Relaxed crystal structures

TiVGeSi3 (P3112), relaxed in r2SCAN:
{"group": "P3_112", "cell": {"a": 4.677, "c": 12.976}, "sites": [["Ti", "3a", 0.4982, 0.5018, "1/3"], ["Si", "3a", 0.1629, 0.8371, "1/3"], ["Si", "3a", 0.84, 0.16, "1/3"], ["V", "3b", 0.4986, 0.5014, "5/6"], ["Si", "3b", 0.1609, 0.8391, "5/6"], ["Ge", "3b", 0.8333, 0.1667, "5/6"]]}

TiVSi4 (F222), relaxed in r2SCAN:
{"group": "F222", "cell": {"a": 8.082, "b": 4.662, "c": 8.407}, "sites": [["Ti", "4a", 0, 0, 0], ["V", "4c", 0.25, 0.25, 0.25], ["Si", "8e", 0.3395, 0, 0], ["Si", "8j", 0.5877, 0.25, 0.25]]}
